Relaxed structures: P63/mmc Lu(10-11) on Cmc21 Ag2GeS3(100)

4 cells of Lu(10-11) on 2 of Ag2GeS3(100), with [1-210] along [010]; the film is strained by +3.0% and −0.1% in the plane and −1.0% along its normal. The learned potential PET-MAD placed the film on the substrate, for up to three pairs of terminations. DFT then relaxed up to 6 Å on each side of the interface, with the rest of the substrate held and the rest of the film rigid, and the same atoms of each slab alone.

The interface (Ag32Ge16Lu40S48), relaxed in r2SCAN+rVV10:
136
Lattice="0 6.995 0 -12.8606 0 0 0 0 48" pbc="T T F"
S -12.127 2.043 7.227
S -5.697 2.043 7.227
S -8.917 4.957 7.222
S -2.487 4.957 7.222
Ag -9.844 2.766 7.875
Ag -3.414 2.766 7.875
Ag -6.638 4.227 7.871
Ag -0.207 4.227 7.871
Ge -12.65 1.108 9.108
Ge -6.219 1.108 9.108
Ge -9.436 5.888 9.106
Ge -3.006 5.888 9.106
S -8.545 0.989 9.18
S -2.115 0.989 9.18
S -11.761 6.005 9.173
S -5.331 6.005 9.173
S -12.116 2.107 10.975
S -5.685 2.107 10.975
Ag -9.642 2.52 10.956
Ag -3.212 2.52 10.956
Ag -12.854 4.477 10.958
Ag -6.423 4.477 10.958
S -8.899 4.892 10.973
S -2.469 4.892 10.973
S -8.93 1.36 13.143
S -2.5 1.36 13.143
S -12.146 5.635 13.143
S -5.715 5.635 13.143
Ag -6.439 1.037 13.187
Ag -0.008 1.037 13.187
Ag -9.654 5.958 13.187
Ag -3.224 5.958 13.187
Ge -9.464 2.377 14.989
Ge -3.034 2.377 14.989
S -11.8 2.51 14.989
S -5.37 2.51 14.989
S -8.585 4.485 14.989
S -2.155 4.485 14.989
Ge -12.679 4.618 14.989
Ge -6.249 4.618 14.989
Ag -6.439 1.037 16.791
Ag -0.008 1.037 16.791
S -8.93 1.36 16.835
S -2.5 1.36 16.835
S -12.146 5.635 16.835
S -5.715 5.635 16.835
Ag -9.654 5.958 16.791
Ag -3.224 5.958 16.791
S -12.146 2.138 18.998
S -5.715 2.138 18.998
Ag -9.654 2.46 19.042
Ag -3.224 2.46 19.042
Ag -6.439 4.535 19.042
Ag -0.008 4.535 19.042
S -8.93 4.857 18.998
S -2.5 4.857 18.998
S -8.585 0.988 20.844
S -2.155 0.988 20.844
Ge -12.679 1.121 20.844
Ge -6.249 1.121 20.844
Ge -9.464 5.875 20.844
Ge -3.034 5.875 20.844
S -11.8 6.007 20.844
S -5.37 6.007 20.844
Ag -9.654 2.46 22.646
Ag -3.224 2.46 22.646
Ag -6.439 4.535 22.646
Ag -0.008 4.535 22.646
S -12.146 2.138 22.69
S -5.715 2.138 22.69
S -8.93 4.857 22.69
S -2.5 4.857 22.69
S -5.457 6.045 24.516
Ag -9.609 6.462 24.598
Ag -0.453 0.758 24.674
S -11.947 5.66 24.685
S -2.794 1.487 25.018
S -8.633 1.698 25.02
Ag -3.006 5.984 25.118
Ag -6.105 1.425 25.273
Ge -6.883 4.813 25.604
S -11.834 2.264 26.294
S -1.895 4.451 26.635
Ge -12.215 4.64 26.652
Ge -9.888 1.193 26.822
S -5.358 3.406 26.96
Ge -2.878 2.3 27.087
Ag -7.55 2.313 27.931
S -6.595 6.886 28.034
S -8.93 4.626 28.169
Ag -3.997 6.773 28.293
Ag -0.272 2.449 28.481
S -0.652 6.837 28.749
Ag -11.364 4.623 29.147
Lu -6.061 4.678 29.202
Lu -2.054 4.743 29.232
Lu -8.914 6.873 29.339
Lu -2.337 1.278 30.097
Lu -5.887 1.238 30.242
S -10.778 1.426 30.202
S -4.09 3.3 30.189
Lu -8.986 3.295 30.326
Lu -12.356 6.481 30.992
Lu -12.545 3.013 31.316
Lu -3.95 6.349 32.517
Lu -3.888 2.822 32.789
Lu -10.17 1.249 32.859
Lu -7.343 6.404 32.95
Lu -10.307 4.729 32.99
Lu -7.3 2.919 33.262
Lu -1.12 1.089 33.414
Lu -1.049 4.712 33.504
Lu -5.443 1.157 35.403
Lu -11.873 2.906 35.403
Lu -5.443 4.655 35.403
Lu -11.873 6.403 35.403
Lu -8.911 1.157 35.84
Lu -2.481 2.906 35.84
Lu -8.911 4.655 35.84
Lu -2.481 6.403 35.84
Lu -0.483 1.156 37.958
Lu -6.913 2.904 37.958
Lu -0.483 4.653 37.958
Lu -6.913 6.402 37.958
Lu -3.943 1.156 38.436
Lu -10.373 2.905 38.436
Lu -3.943 4.654 38.436
Lu -10.373 6.402 38.436
Lu -8.385 1.154 40.438
Lu -1.955 2.903 40.438
Lu -8.385 4.651 40.438
Lu -1.955 6.4 40.438
Lu -11.867 1.151 40.854
Lu -5.436 2.9 40.854
Lu -11.867 4.648 40.854
Lu -5.436 6.397 40.854

The strained slab of P63/mmc Lu(10-11) alone (Lu40), relaxed in r2SCAN+rVV10:
40
Lattice="0 6.995 0 -12.8606 0 0 0 0 24" pbc="T T F"
Lu -2.182 1.417 6.686
Lu -8.612 3.166 6.685
Lu -2.182 4.915 6.686
Lu -8.612 6.663 6.686
Lu -5.72 1.418 7.1
Lu -12.15 3.167 7.1
Lu -5.72 4.916 7.099
Lu -12.15 6.665 7.099
Lu -10.175 1.418 9.153
Lu -3.744 3.167 9.153
Lu -10.175 4.916 9.153
Lu -3.744 6.664 9.153
Lu -0.754 1.419 9.622
Lu -7.184 3.167 9.622
Lu -0.754 4.916 9.622
Lu -7.184 6.665 9.622
Lu -5.252 1.42 11.78
Lu -11.682 3.169 11.78
Lu -5.252 4.917 11.78
Lu -11.682 6.666 11.78
Lu -8.719 1.42 12.218
Lu -2.289 3.169 12.218
Lu -8.719 4.917 12.218
Lu -2.289 6.666 12.218
Lu -0.291 1.418 14.336
Lu -6.722 3.167 14.336
Lu -0.291 4.916 14.336
Lu -6.722 6.665 14.336
Lu -3.751 1.419 14.814
Lu -10.181 3.168 14.814
Lu -3.751 4.916 14.814
Lu -10.181 6.665 14.814
Lu -8.193 1.417 16.816
Lu -1.763 3.165 16.816
Lu -8.193 4.914 16.816
Lu -1.763 6.663 16.816
Lu -11.675 1.413 17.232
Lu -5.245 3.162 17.232
Lu -11.675 4.911 17.232
Lu -5.245 6.66 17.232
